Relaxed structures from a DFT study of an O vacancy near the interface of amorphous Al2O3 on amorphous In3GaZn2O8

They can include metastable forms and reference structures, such as a clean host or a free molecule. Learned potentials proposed many of the starting structures, and made any amorphous part.

A reaction's end (Al52Ga10H2In30O157Zn20, charge +2), relaxed in r2SCAN:
271
Lattice="11 0 0 0 11 0 0 0 26.1985" pbc="T T T"
O 7.543 9.467 0.229
O 0.346 10.056 0.208
In 8.221 3.51 0.439
In 2.571 3.722 0.644
O 5.518 7.144 0.591
Zn 6.949 0.237 0.791
Zn 3.614 0.318 0.758
O 9.227 5.175 1.003
Ga 5.729 5.262 1.048
O 5.987 3.169 1.142
In 3.453 7.43 1.114
In 9.392 9.089 1.095
O 1.309 7.716 1.167
O 3.859 5.192 1.424
In 0.102 5.996 1.436
Zn 0.061 2.396 1.633
O 9.193 2.218 1.71
O 3.277 9.657 1.73
O 3.299 2.008 1.896
Zn 1.341 9.701 1.968
O 1.043 3.962 2.271
O 5.87 0.096 2.41
O 9.452 7.471 2.416
O 0.873 0.771 2.579
O 8.865 10.503 2.584
O 6.532 5.624 2.748
Zn 8.468 5.71 2.723
In 5.341 2.098 2.794
O 3.95 7.239 3.168
Zn 4.13 5.162 3.43
Ga 10.334 0.075 3.531
Ga 2.36 1.518 3.471
Zn 8.884 2.702 3.542
O 0.577 6.487 3.626
O 0.246 9.417 3.635
In 4.298 9.442 3.555
O 7.168 1.948 3.946
O 9.446 4.484 4.02
Ga 10.201 7.714 4.127
O 4.713 3.494 4.216
O 6.158 8.919 4.228
In 7.279 10.686 4.152
O 3.603 0.374 4.267
In 0.654 4.413 4.329
Zn 2.323 7.098 4.29
O 10.038 1.48 4.635
In 6.424 6.874 4.572
O 2.663 5.267 4.841
O 1.783 2.553 4.886
O 8.546 7.109 5.022
O 2.959 8.706 5.204
Zn 1.188 9.466 5.366
In 6.336 2.861 5.639
O 8.851 10.143 5.592
O 6.859 4.97 5.691
O 10.855 8.076 5.908
Zn 4.353 0.488 6.044
O 6.401 0.5 6.03
In 8.964 4.986 6.067
In 3.163 3.845 6.184
O 0.107 4.81 6.329
O 5.171 6.9 6.27
In 9.125 1.019 6.502
Zn 1.178 1.557 6.504
O 4.545 2.352 6.646
O 8.14 2.948 6.804
O 1.229 10.632 6.849
In 8.885 8.394 6.855
Zn 0.399 6.543 7.067
In 3.883 8.226 7.09
Zn 5.867 5.447 7.322
O 10.624 1.896 7.536
O 4.334 10.277 7.607
O 2.129 2.814 7.737
O 9.36 6.415 7.673
O 1.79 7.744 7.863
O 7.168 8.753 7.997
O 4.186 4.686 8.102
In 6.445 10.774 8.052
Ga 0.902 9.445 8.184
O 8.363 0.56 8.469
In 4.007 2.533 8.724
O 10.159 9.126 8.777
In 7.795 2.779 8.9
O 5.956 1.708 9.017
O 6.829 4.849 8.97
In 0.375 2.993 9.058
O 4.365 7.965 9.197
Zn 8.66 5.605 9.279
O 9.484 3.873 9.773
Zn 2.292 7.522 9.81
O 1.78 9.661 9.806
In 3.898 10.078 9.776
In 6.542 8.079 9.855
O 3.264 1.069 10.021
In 4.83 5.239 10.051
In 9.267 0.131 10.274
Ga 10.134 8.052 10.329
O 6.011 10.095 10.271
O 10.87 1.382 10.45
O 1.772 3.685 10.421
O 8.491 7.174 10.478
O 0.532 6.92 10.602
Zn 1.5 0.436 10.664
O 4.599 3.297 10.781
O 7.986 1.77 10.956
Zn 5.994 1.855 11.039
O 3.199 6.302 11.063
O 5.994 6.527 11.244
O 9.84 9.499 11.545
Ga 2.976 2.749 11.593
In 1.426 5.301 11.728
In 9.299 3.087 11.912
O 3.621 9.417 11.922
Zn 7.827 6.381 12.247
Zn 5.465 10.322 12.294
O 2.139 1.262 12.354
In 4.451 7.43 12.394
O 10.752 4.411 12.627
O 5.372 1.136 12.7
O 7.858 4.501 12.727
O 2.777 4.081 12.888
O 6.107 8.656 12.87
O 10.047 1.528 13.297
Ga 9.874 8.886 13.309
Ga 0.859 1.404 13.615
O 8.567 7.595 13.596
In 2.433 9.416 13.621
O 0.58 8.248 13.714
O 3.31 7.473 14.075
Al 7.235 4.045 14.31
Al 0.021 4.221 14.334
Ga 5.992 1.599 14.373
O 5.527 3.486 14.381
Zn 3.743 4.113 14.478
O 7.712 2.34 14.563
In 7.075 8.837 14.649
O 1.245 10.87 14.555
O 1.125 5.511 14.746
O 0.913 2.792 14.812
O 9.361 9.949 14.778
O 6.315 10.802 15.018
Al 0.726 7.18 15.108
In 9.243 1.115 15.249
O 9.584 4.431 15.343
O 7.222 5.529 15.399
O 3.096 9.42 15.691
O 10.126 7.317 15.888
Al 3.637 7.67 15.904
O 5.6 7.733 15.937
O 4.003 5.738 16.001
Al 8.914 5.987 15.962
Al 1.815 10.495 16.24
H 5.363 1.582 16.261
O 2.83 3.621 16.272
Al 9.689 9.041 16.322
Al 2.003 5.303 16.38
Al 5.758 5.959 16.395
O 1.885 7.112 16.445
Al 1.219 2.612 16.603
O 8.004 8.592 16.629
Al 6.287 0.231 16.783
O 10.42 2.064 16.814
O 8.084 0.383 16.911
O 2.103 1.104 16.869
O 0.253 9.74 16.916
O 0.588 4.36 17.139
Al 9.785 3.732 17.236
O 5.661 4.4 17.407
Al 6.514 8.308 17.538
O 5.484 9.849 17.538
H 4.707 2.082 17.63
Al 3.96 4.104 17.552
O 8.917 5.333 17.623
O 8.074 3.053 17.656
O 3.9 7.731 17.902
O 6.67 6.515 17.955
Al 7.293 4.585 18.1
O 2.546 10.192 18.205
Al 8.051 1.449 18.304
O 2.672 5.19 18.32
O 4.199 2.479 18.384
Al 4.052 9.375 18.414
Al 2.359 1.016 18.697
O 6.364 1.025 18.671
O 1.425 2.575 18.729
Al 0.79 9.612 18.652
Al 2.659 6.93 18.869
O 10.192 3.549 19.149
Al 1.049 4.358 19.052
O 1.316 8.016 19.172
O 6.836 8.558 19.298
O 10.127 9.141 19.28
O 0.771 0.25 19.501
O 9.268 0.979 19.484
Al 10.838 1.906 19.505
O 0.111 5.807 19.463
Al 7.226 6.827 19.718
Al 5.156 1.661 19.859
O 7.499 4.801 19.865
Al 9.449 5.085 19.911
Al 10.657 7.483 19.929
O 3.473 0.906 20.142
O 8.941 6.848 20.058
O 4.484 9.31 20.195
Al 9.408 10.381 20.275
O 3.377 6.736 20.488
Al 6.314 9.783 20.471
O 1.844 4.274 20.831
O 5.898 6.413 20.859
O 5.941 2.867 20.953
O 7.921 10.178 21.094
O 5.649 0.392 21.158
O 0.432 1.93 21.226
Al 6.131 4.666 21.326
Al 4.731 7.712 21.335
Al 3.773 10.575 21.374
Al 0.874 0.224 21.504
O 2.075 9.927 21.502
O 9.839 4.669 21.602
Al 2.895 5.48 21.614
O 0.109 7.5 21.645
O 10.354 10.421 21.745
O 6.115 8.762 22.016
Al 1.344 3.116 22.072
O 4.334 4.579 22.17
Al 6.534 1.671 22.294
Al 1.662 8.178 22.398
Al 0.063 5.79 22.515
O 3.533 8.239 22.592
O 8.183 2.308 22.692
Al 7.522 9.563 22.715
O 7.171 4.874 22.824
O 1.829 6.289 22.759
O 2.754 2.406 22.937
Al 8.826 4.147 22.974
O 4.007 10.968 23.169
O 0.613 4.048 23.325
O 0.991 0.457 23.4
Al 10.398 9.996 23.449
O 6.933 0.081 23.494
Al 4.125 3.4 23.484
O 8.943 8.895 23.504
O 5.573 2.395 23.645
O 9.752 5.883 23.748
Al 2.644 0.853 23.825
O 0.729 8.843 23.864
O 4.966 6.429 24.013
Al 6.507 5.756 24.234
Al 4.084 7.878 24.22
Al 8.619 1.609 24.287
Al 5.365 10.796 24.327
Al 9.191 7.363 24.447
O 9.826 0.336 24.571
O 9.351 3.366 24.609
O 7.492 7.115 24.846
O 5.32 9.092 24.805
Al 0.087 3.827 24.975
O 3.979 3.37 25.266
Al 0.544 0.582 25.364
O 2.764 8.002 25.35
O 2.368 0.546 25.496
O 7.453 1.788 25.626
Al 5.67 2.583 25.565
O 6.549 4.591 25.565
Al 0.983 8.399 25.637
O 5.168 0.761 25.8
O 10.232 7.761 25.797
Al 6.492 8.217 25.832
O 0.491 2.307 25.863
O 1.014 4.944 25.968

A reaction's end (Al52Ga10H2In30O157Zn20, charge +2), relaxed in r2SCAN:
271
Lattice="11 0 0 0 11 0 0 0 26.1985" pbc="T T T"
O 7.539 9.464 0.234
O 0.34 10.053 0.21
In 8.218 3.505 0.43
In 2.569 3.724 0.64
O 5.513 7.141 0.574
Zn 3.606 0.317 0.747
Zn 6.933 0.231 0.785
O 9.221 5.168 1.008
Ga 5.728 5.262 1.043
O 5.99 3.165 1.135
In 3.453 7.434 1.109
In 9.388 9.088 1.096
O 1.309 7.715 1.165
O 3.859 5.192 1.421
In 0.095 6 1.432
Zn 0.059 2.401 1.629
O 9.191 2.217 1.707
O 3.275 9.661 1.73
O 3.299 2.008 1.892
Zn 1.339 9.699 1.966
O 1.042 3.965 2.272
O 5.868 0.097 2.414
O 9.451 7.469 2.42
O 0.873 0.775 2.577
O 8.866 10.499 2.59
O 6.525 5.629 2.748
Zn 8.462 5.71 2.724
In 5.341 2.102 2.791
O 3.951 7.245 3.165
Zn 4.135 5.167 3.426
Ga 10.337 0.079 3.528
Ga 2.36 1.522 3.468
Zn 8.888 2.705 3.538
O 0.579 6.492 3.631
O 0.249 9.42 3.639
In 4.299 9.45 3.554
O 7.17 1.953 3.944
O 9.444 4.488 4.024
Ga 10.202 7.717 4.13
O 4.715 3.498 4.214
O 6.158 8.925 4.232
In 7.281 10.691 4.154
O 3.601 0.379 4.272
In 0.655 4.42 4.329
Zn 2.327 7.104 4.29
O 10.039 1.482 4.633
In 6.421 6.881 4.578
O 2.668 5.272 4.84
O 1.786 2.558 4.885
O 8.545 7.114 5.028
O 2.964 8.709 5.21
Zn 1.192 9.468 5.371
In 6.343 2.869 5.636
O 8.848 10.149 5.601
O 6.857 4.979 5.699
O 10.854 8.084 5.915
Zn 4.356 0.501 6.046
O 6.401 0.507 6.032
In 8.965 4.995 6.07
In 3.168 3.849 6.179
O 0.109 4.819 6.332
O 5.18 6.917 6.286
In 9.131 1.027 6.503
Zn 1.189 1.557 6.503
O 4.556 2.366 6.652
O 8.146 2.956 6.806
In 8.882 8.401 6.858
O 1.236 10.633 6.855
Zn 0.402 6.552 7.072
In 3.886 8.244 7.101
Zn 5.868 5.456 7.332
O 10.636 1.892 7.538
O 4.334 10.298 7.62
O 2.139 2.817 7.735
O 9.363 6.426 7.679
O 1.791 7.756 7.872
O 7.174 8.767 8.011
O 4.189 4.7 8.119
In 6.449 10.788 8.056
Ga 0.905 9.456 8.197
O 8.368 0.57 8.471
In 4.018 2.552 8.73
O 10.164 9.148 8.809
In 7.799 2.781 8.904
O 5.958 1.716 9.031
O 6.836 4.856 8.979
In 0.384 2.998 9.053
O 4.366 7.992 9.212
Zn 8.667 5.611 9.285
O 9.494 3.877 9.765
Zn 2.306 7.531 9.816
O 1.79 9.678 9.816
In 3.906 10.107 9.792
In 6.55 8.098 9.869
O 3.259 1.101 10.043
In 4.846 5.246 10.069
In 9.268 0.118 10.277
O 6.022 10.116 10.284
O 1.785 3.679 10.42
Ga 10.144 8.054 10.351
O 10.86 1.392 10.46
O 8.5 7.177 10.49
O 0.548 6.927 10.608
Zn 1.49 0.442 10.674
O 4.617 3.305 10.795
O 7.995 1.768 10.958
Zn 6.013 1.878 11.066
O 3.216 6.315 11.077
O 6 6.547 11.257
Ga 2.988 2.724 11.585
O 9.818 9.486 11.579
In 1.452 5.299 11.727
In 9.333 3.075 11.896
O 3.644 9.462 11.933
Zn 7.834 6.384 12.249
Zn 5.494 10.352 12.313
O 2.136 1.247 12.368
In 4.461 7.475 12.394
O 10.768 4.42 12.613
O 5.386 1.165 12.739
O 7.872 4.493 12.692
O 2.791 4.059 12.882
O 6.148 8.678 12.87
O 10.045 1.514 13.296
Ga 9.871 8.86 13.342
Ga 0.855 1.42 13.626
In 2.43 9.478 13.621
O 8.582 7.536 13.661
O 0.593 8.269 13.713
O 3.298 7.542 14.058
Al 7.277 4.046 14.278
Al 0.034 4.264 14.324
Ga 5.985 1.604 14.429
O 5.557 3.538 14.44
Zn 3.755 4.134 14.466
O 7.719 2.341 14.558
O 1.221 10.893 14.58
O 1.165 5.532 14.73
In 7.099 8.866 14.664
O 0.908 2.825 14.8
O 9.322 9.92 14.813
Al 0.763 7.2 15.107
O 6.312 10.786 15.061
In 9.235 1.101 15.245
O 9.574 4.495 15.298
O 7.202 5.522 15.385
O 3.094 9.46 15.7
O 3.993 5.783 15.898
Al 8.904 6.072 15.902
O 10.175 7.344 15.893
Al 3.624 7.714 15.887
O 5.595 7.758 15.915
H 5.419 1.651 16.161
O 2.842 3.619 16.28
Al 5.708 5.978 16.274
Al 1.814 10.533 16.268
Al 2.067 5.315 16.369
Al 9.692 9.033 16.376
O 1.907 7.125 16.453
Al 1.183 2.628 16.59
H 5.783 3.385 16.711
O 8.01 8.467 16.66
Al 6.273 0.261 16.828
O 10.385 2.108 16.778
O 8.088 0.378 16.922
O 2.084 1.145 16.873
O 0.257 9.765 16.933
O 0.592 4.391 17.115
Al 9.777 3.79 17.189
O 5.606 4.167 17.285
Al 6.463 8.261 17.529
O 8.041 3.099 17.582
O 8.901 5.395 17.565
O 5.501 9.851 17.572
Al 3.816 3.845 17.725
O 6.503 6.364 17.923
O 3.909 7.747 17.891
Al 7.32 4.644 18.061
O 2.564 10.251 18.217
Al 8.039 1.496 18.284
O 2.688 5.181 18.317
Al 4.043 9.39 18.422
O 6.337 1.102 18.602
O 4 2.402 18.612
Al 2.487 1.147 18.71
O 1.367 2.6 18.721
Al 0.814 9.647 18.668
Al 2.668 6.936 18.86
Al 1.016 4.375 19.039
O 10.147 3.57 19.117
O 1.325 8.027 19.164
O 6.775 8.455 19.283
O 10.127 9.146 19.257
O 0.091 5.821 19.449
O 0.742 0.264 19.52
O 9.237 1.009 19.477
Al 10.82 1.918 19.502
Al 7.196 6.765 19.743
Al 5.095 1.644 19.85
O 7.489 4.799 19.828
Al 9.443 5.087 19.922
Al 10.644 7.495 19.915
O 8.918 6.842 20.046
O 4.47 9.271 20.202
Al 9.414 10.399 20.247
O 3.406 0.828 20.286
O 3.374 6.718 20.486
Al 6.301 9.735 20.456
O 1.813 4.282 20.828
O 5.876 6.363 20.879
O 5.927 2.854 20.951
O 7.929 10.092 21.036
O 5.703 0.372 21.103
O 0.399 1.943 21.23
Al 4.728 7.68 21.346
Al 6.083 4.627 21.36
Al 3.708 10.463 21.409
Al 0.867 0.224 21.457
O 1.999 9.852 21.502
O 9.823 4.663 21.602
Al 2.875 5.471 21.613
O 0.082 7.484 21.636
O 10.328 10.447 21.736
O 6.119 8.728 22.009
Al 1.329 3.112 22.069
O 4.306 4.559 22.182
Al 6.529 1.647 22.259
Al 1.633 8.172 22.39
Al 0.051 5.786 22.515
O 3.53 8.264 22.58
O 8.174 2.3 22.683
Al 7.536 9.544 22.683
O 7.157 4.858 22.826
O 1.821 6.298 22.756
O 2.727 2.401 22.953
Al 8.811 4.131 22.972
O 3.997 10.946 23.163
O 0.607 4.058 23.321
O 0.984 0.432 23.382
Al 10.407 10.01 23.433
O 6.941 0.061 23.466
Al 4.112 3.369 23.485
O 8.951 8.899 23.5
O 5.561 2.359 23.632
O 9.743 5.881 23.749
Al 2.631 0.836 23.812
O 0.711 8.827 23.865
O 4.967 6.448 23.974
Al 6.501 5.762 24.228
Al 4.08 7.89 24.21
Al 8.61 1.598 24.275
Al 5.371 10.797 24.308
Al 9.193 7.369 24.442
O 9.826 0.338 24.571
O 9.346 3.358 24.603
O 7.491 7.119 24.837
O 5.318 9.097 24.8
Al 0.081 3.827 24.97
O 3.983 3.363 25.267
O 2.761 8.004 25.345
Al 0.536 0.58 25.364
O 2.36 0.539 25.486
O 7.447 1.782 25.616
Al 5.669 2.571 25.558
O 6.543 4.596 25.559
Al 0.977 8.396 25.634
O 5.167 0.751 25.793
O 10.226 7.752 25.806
Al 6.49 8.22 25.822
O 0.491 2.307 25.859
O 1.009 4.943 25.967

A reaction's end (Al52Ga10H2In30O157Zn20, charge +2), relaxed in r2SCAN:
271
Lattice="11 0 0 0 11 0 0 0 26.1985" pbc="T T T"
O 0.328 10.054 0.214
O 7.532 9.462 0.266
In 8.224 3.512 0.397
O 5.423 7.114 0.381
In 2.546 3.718 0.622
Zn 3.609 0.325 0.737
Zn 6.911 0.24 0.767
O 9.168 5.201 0.968
Ga 5.698 5.271 0.982
O 6.019 3.228 1.109
In 3.425 7.433 1.11
In 9.393 9.101 1.103
O 1.298 7.721 1.161
O 3.838 5.193 1.404
In 0.062 6.012 1.412
Zn 0.056 2.387 1.627
O 9.188 2.23 1.689
O 3.276 9.664 1.718
O 3.307 2.019 1.887
Zn 1.342 9.718 1.963
O 1.028 3.96 2.257
O 5.861 0.12 2.404
O 9.449 7.469 2.412
O 0.88 0.778 2.58
O 8.873 10.511 2.595
O 6.498 5.705 2.678
Zn 8.438 5.715 2.705
In 5.362 2.132 2.756
O 3.958 7.255 3.146
Zn 4.147 5.173 3.409
Ga 10.342 0.081 3.541
Ga 2.369 1.535 3.468
Zn 8.892 2.713 3.522
In 4.293 9.459 3.547
O 0.582 6.495 3.607
O 0.254 9.423 3.634
O 7.175 1.964 3.929
O 9.437 4.504 3.993
Ga 10.209 7.717 4.118
In 7.282 10.707 4.143
O 4.733 3.506 4.186
O 6.158 8.938 4.21
O 3.575 0.365 4.274
In 0.66 4.423 4.304
Zn 2.325 7.104 4.27
O 10.049 1.502 4.627
In 6.428 6.895 4.557
O 2.677 5.275 4.82
O 1.792 2.569 4.888
O 8.549 7.126 5.015
O 2.953 8.705 5.198
Zn 1.193 9.485 5.372
In 6.332 2.867 5.625
O 8.857 10.168 5.591
O 6.866 4.98 5.663
O 10.861 8.086 5.901
Zn 4.35 0.5 6.036
O 6.393 0.517 6.011
In 8.971 4.993 6.049
In 3.152 3.875 6.194
O 5.172 6.895 6.245
O 0.116 4.834 6.293
In 9.156 1.039 6.501
Zn 1.174 1.593 6.519
O 4.531 2.369 6.627
O 8.137 2.961 6.787
In 8.9 8.403 6.84
O 1.174 10.657 6.856
Zn 0.403 6.552 7.059
In 3.882 8.211 7.074
Zn 5.887 5.453 7.307
O 10.614 1.998 7.526
O 4.35 10.263 7.581
O 9.369 6.416 7.665
O 2.135 2.837 7.76
O 1.787 7.751 7.865
O 7.178 8.758 7.96
In 6.47 10.782 8.023
O 4.201 4.702 8.092
Ga 0.897 9.456 8.194
O 8.391 0.563 8.464
In 4.024 2.546 8.716
O 10.162 9.128 8.806
In 7.849 2.792 8.887
O 5.993 1.733 8.963
O 6.842 4.886 8.97
In 0.401 2.997 9.106
O 4.391 7.933 9.169
Zn 8.691 5.612 9.284
In 3.911 10.051 9.732
O 9.503 3.884 9.806
Zn 2.27 7.521 9.819
In 6.565 8.061 9.807
O 1.797 9.654 9.802
O 3.325 1.048 9.997
In 4.835 5.28 10.043
O 6.027 10.075 10.237
In 9.304 0.127 10.275
O 10.935 1.338 10.416
Ga 10.139 8.056 10.363
O 1.793 3.702 10.474
O 8.495 7.173 10.488
O 0.532 6.919 10.641
Zn 1.579 0.444 10.685
O 4.624 3.32 10.757
O 8.025 1.776 10.949
Zn 6.024 1.861 10.947
O 3.204 6.32 11.067
O 5.993 6.579 11.264
Ga 3.027 2.799 11.63
O 9.822 9.495 11.576
In 1.456 5.318 11.8
O 3.607 9.436 11.902
In 9.286 3.099 11.973
Zn 5.441 10.32 12.21
Zn 7.813 6.4 12.269
O 2.204 1.296 12.372
In 4.447 7.463 12.406
O 5.426 1.138 12.595
O 10.771 4.408 12.661
O 7.841 4.524 12.765
O 2.875 4.118 12.933
O 6.065 8.733 12.975
O 10.105 1.51 13.281
Ga 9.844 8.88 13.346
Ga 0.912 1.438 13.63
O 8.52 7.606 13.635
In 2.413 9.446 13.632
O 0.551 8.266 13.756
O 3.277 7.534 14.05
Ga 6.127 1.611 14.191
Al 7.3 4.048 14.379
Al 0.031 4.251 14.379
O 7.827 2.331 14.456
O 5.589 3.393 14.498
Zn 3.8 4.11 14.565
O 1.246 10.899 14.583
In 7.046 8.885 14.722
O 0.932 2.82 14.836
O 1.141 5.531 14.768
O 9.305 9.951 14.813
O 6.2 0.019 15.163
Al 0.71 7.19 15.152
In 9.314 1.111 15.261
O 9.548 4.465 15.331
O 7.176 5.503 15.472
O 3.109 9.457 15.699
O 3.962 5.786 15.875
O 10.1 7.337 15.923
Al 3.616 7.698 15.89
Al 8.879 6.016 15.993
O 5.581 7.725 15.959
H 4.515 1.031 16.249
Al 1.821 10.512 16.29
O 2.867 3.613 16.355
Al 2.094 5.329 16.42
Al 5.662 5.92 16.433
O 1.895 7.146 16.45
Al 9.672 9.059 16.384
Al 1.22 2.63 16.639
O 7.963 8.602 16.662
H 4.637 1.503 16.824
O 10.411 2.094 16.811
Al 6.347 0.184 16.941
O 8.142 0.36 16.939
O 2.069 1.118 16.914
O 0.26 9.735 16.945
O 0.6 4.384 17.14
Al 9.781 3.764 17.244
O 5.549 4.364 17.473
O 8.05 3.073 17.561
O 8.901 5.346 17.637
Al 6.462 8.254 17.568
O 5.486 9.816 17.575
Al 3.912 3.845 17.782
O 3.927 7.708 17.943
O 6.637 6.46 17.964
Al 7.247 4.578 18.077
O 2.568 10.211 18.229
Al 8.061 1.5 18.289
O 2.695 5.185 18.376
O 6.324 1.135 18.527
Al 4.052 9.358 18.476
O 3.97 2.357 18.66
Al 0.845 9.601 18.693
Al 2.474 1.113 18.77
O 1.367 2.589 18.754
Al 2.761 6.908 19.006
O 10.134 3.535 19.134
Al 1.047 4.371 19.056
O 1.372 7.979 19.223
O 6.805 8.505 19.308
O 10.163 9.114 19.281
O 0.746 0.254 19.518
O 9.227 0.975 19.493
Al 10.813 1.9 19.502
O 0.088 5.787 19.471
Al 7.223 6.805 19.722
O 7.505 4.744 19.844
Al 5.079 1.599 19.877
Al 9.43 5.065 19.911
Al 10.659 7.457 19.933
O 8.932 6.827 20.055
O 4.489 9.312 20.215
Al 9.399 10.355 20.253
O 3.408 0.747 20.359
Al 6.274 9.703 20.519
O 3.461 6.699 20.637
O 5.905 2.864 20.934
O 1.819 4.276 20.863
O 5.969 6.354 20.902
O 5.858 0.415 21.064
O 7.944 10.005 21.061
O 0.371 1.936 21.237
Al 6.181 4.609 21.285
Al 0.828 0.222 21.449
O 1.867 9.791 21.466
Al 3.589 10.268 21.457
O 9.826 4.656 21.608
Al 2.881 5.43 21.683
O 0.061 7.448 21.664
Al 4.853 7.479 21.735
O 10.288 10.466 21.755
Al 1.307 3.097 22.074
O 6.12 8.758 22.101
Al 6.563 1.67 22.203
O 4.325 4.545 22.247
Al 1.594 8.154 22.398
Al 0.046 5.77 22.526
O 3.488 8.443 22.588
O 8.182 2.32 22.668
Al 7.572 9.551 22.715
O 7.166 4.85 22.81
O 1.831 6.31 22.797
O 2.699 2.375 22.949
Al 8.818 4.131 22.98
O 4.002 10.956 23.14
O 0.609 4.056 23.329
O 0.975 0.405 23.38
Al 10.414 10.016 23.443
O 7.027 0.09 23.504
Al 4.11 3.295 23.458
O 8.97 8.895 23.542
O 5.55 2.271 23.617
O 5.036 6.722 23.552
Al 2.622 0.813 23.799
O 9.737 5.863 23.769
O 0.7 8.819 23.881
Al 6.446 5.818 24.121
Al 8.561 1.549 24.245
Al 4.066 8.058 24.217
Al 5.397 10.908 24.276
Al 9.184 7.353 24.455
O 9.825 0.344 24.584
O 9.341 3.345 24.609
O 7.455 7.134 24.801
O 5.32 9.2 24.824
Al 0.068 3.825 24.97
O 3.963 3.348 25.24
O 2.757 8.002 25.343
Al 0.532 0.583 25.365
O 6.402 4.632 25.443
O 2.357 0.515 25.476
Al 5.665 2.614 25.54
O 7.431 1.808 25.608
Al 0.961 8.393 25.637
O 5.168 0.794 25.807
O 10.213 7.736 25.825
Al 6.485 8.258 25.797
O 0.517 2.313 25.86
O 0.986 4.953 25.965
